Relaxed crystal structures

NaGa2As2 (R-3m), relaxed in r2SCAN:
{"group": "R-3m", "cell": {"a": 3.982, "c": 25.06}, "sites": [["Na", "3a", 0, 0, 0], ["Ga", "6c", 0, 0, 0.4492], ["As", "6c", 0, 0, 0.2508]]}

Ni2Ga2Al (P-3m1), relaxed in r2SCAN:
{"group": "P-3m1", "cell": {"a": 4.02, "c": 4.823}, "sites": [["Al", "1a", 0, 0, 0], ["Ga", "2d", "1/3", "2/3", 0.643], ["Ni", "2d", "1/3", "2/3", 0.1419]]}

Pt2ZnGa2 (P-3m1), relaxed in r2SCAN:
{"group": "P-3m1", "cell": {"a": 4.232, "c": 5.208}, "sites": [["Zn", "1a", 0, 0, 0], ["Ga", "2d", "1/3", "2/3", 0.651], ["Pt", "2d", "1/3", "2/3", 0.1722]]}

Pt2Ga2Al (P3m1), relaxed in r2SCAN:
{"group": "P3m1", "cell": {"a": 4.22, "c": 5.242}, "sites": [["Ga", "1a", 0, 0, 0], ["Pt", "1b", "1/3", "2/3", 0.1737], ["Al", "1b", "1/3", "2/3", 0.6508], ["Pt", "1c", "2/3", "1/3", 0.8358], ["Ga", "1c", "2/3", "1/3", 0.3609]]}

Ga2Ge2As (I41/amd), relaxed in r2SCAN:
{"group": "I4_1/amd", "origin": 1, "cell": {"a": 3.956, "c": 29.332}, "sites": [["As", "4a", 0, 0, 0], ["Ga", "8e", 0, 0, 0.2008], ["Ge", "8e", 0, 0, 0.3989]]}

Ir2Ga2Si (P-3m1), relaxed in PBEsol:
{"group": "P-3m1", "cell": {"a": 4.03, "c": 5.372}, "sites": [["Si", "1a", 0, 0, 0], ["Ga", "2d", "1/3", "2/3", 0.6265], ["Ir", "2d", "1/3", "2/3", 0.1525]]}

Pd2Ga2Al (P-3m1), relaxed in r2SCAN:
{"group": "P-3m1", "cell": {"a": 4.239, "c": 5.148}, "sites": [["Al", "1a", 0, 0, 0], ["Ga", "2d", "1/3", "2/3", 0.6404], ["Pd", "2d", "1/3", "2/3", 0.1504]]}

Pt2BeGa2 (P-3m1), relaxed in PBEsol:
{"group": "P-3m1", "cell": {"a": 4.029, "c": 5.235}, "sites": [["Be", "1a", 0, 0, 0], ["Ga", "2d", "1/3", "2/3", 0.6412], ["Pt", "2d", "1/3", "2/3", 0.1552]]}

Pt2Ga2Ge (P-3m1), relaxed in r2SCAN:
{"group": "P-3m1", "cell": {"a": 4.218, "c": 5.439}, "sites": [["Ge", "1a", 0, 0, 0], ["Ga", "2d", "1/3", "2/3", 0.6421], ["Pt", "2d", "1/3", "2/3", 0.1812]]}

LuPt2Ga2 (P-3m1), relaxed in r2SCAN:
{"group": "P-3m1", "cell": {"a": 4.612, "c": 5.089}, "sites": [["Lu", "1a", 0, 0, 0], ["Ga", "2d", "1/3", "2/3", 0.6582], ["Pt", "2d", "1/3", "2/3", 0.1775]]}
